Relaxed point defects in Lu2PdO4 (P21/c)

Each is one defect in a periodic cell, named by the atoms that it adds and removes. Nearby atoms may have rearranged, and its site needn't be the most stable one. Unless it was free, the lattice is the bulk crystal's, which may come from another functional.

One O vacancy (Lu24O47Pd12), relaxed in r2SCAN:
83
Lattice="1.6465 8.8319 5.8719 -1.6465 8.8319 -5.8719 -5.1822 0 19.4465" pbc="T T T"
Pd -1.737 8.82 -5.446
Lu -1.539 10.339 -2.194
Lu -0.969 5.822 -0.354
Lu -0.954 14.706 -0.325
O -0.882 10.733 -0.189
Pd -0.037 8.846 -0.01
Pd -3.349 8.836 0.57
O -2.519 6.967 0.8
O -0.63 4.379 1.26
O -0.633 13.19 1.252
O -0.26 8.774 1.999
O -3.591 8.783 2.587
Lu -1.819 7.431 2.87
O -1.73 2.566 3.07
O -1.687 11.394 3.08
Pd -0.86 4.438 3.268
Pd -0.855 13.271 3.256
O -0.014 15.175 3.438
O 0.001 6.299 3.465
Lu 0.153 10.188 3.703
Lu -3.25 10.25 4.221
O -1.499 8.885 4.488
O -1.082 4.499 5.28
O -1.108 13.337 5.266
O 0.742 10.719 5.785
Lu -2.705 5.809 6.11
Lu -2.709 14.648 6.142
O -2.587 10.701 6.298
Pd -1.721 8.831 6.504
O -0.903 6.945 6.717
Lu -0.767 3.036 6.894
Lu -0.768 11.864 6.876
Pd -5.097 8.831 7.079
O -4.24 6.961 7.288
O -2.373 4.342 7.731
O -2.386 13.189 7.728
O -1.981 8.744 8.51
Lu -0.262 7.349 8.78
O -5.329 8.762 9.074
Lu -3.588 7.422 9.369
O -3.457 2.546 9.536
O -3.458 11.377 9.532
Pd -2.613 4.41 9.741
Pd -2.604 13.244 9.734
O -1.744 6.277 9.932
O -1.723 15.112 9.915
Lu -1.641 10.233 10.087
O 0.195 8.909 10.253
Lu -5.036 10.201 10.726
O -3.224 8.894 10.969
O -2.836 13.306 11.747
O -2.854 4.494 11.752
O -0.925 10.701 12.142
Lu -4.444 5.848 12.646
Lu -4.419 14.637 12.638
O -4.33 10.69 12.789
Pd -3.465 8.828 12.982
O -2.592 6.971 13.175
Lu -2.505 2.999 13.337
Lu -2.501 11.824 13.33
O -5.959 6.931 13.929
O -4.081 4.338 14.217
O -4.079 13.165 14.22
O -3.669 8.752 14.997
Lu -1.876 7.442 15.227
Lu -5.198 7.361 15.892
O -5.191 2.571 16.05
O -5.18 11.399 16.043
Pd -4.31 4.411 16.23
Pd -4.32 13.262 16.234
O -3.408 6.272 16.415
O -3.463 15.127 16.432
Lu -3.354 10.242 16.571
O -1.557 8.918 16.814
O -5.047 8.919 17.394
O -4.56 4.479 18.239
O -4.565 13.343 18.247
O -2.696 10.691 18.648
O -4.337 6.995 19.614
Lu -4.237 2.977 19.842
Lu -4.22 11.86 19.849
Lu -3.642 7.458 21.725
O -3.303 8.906 23.242
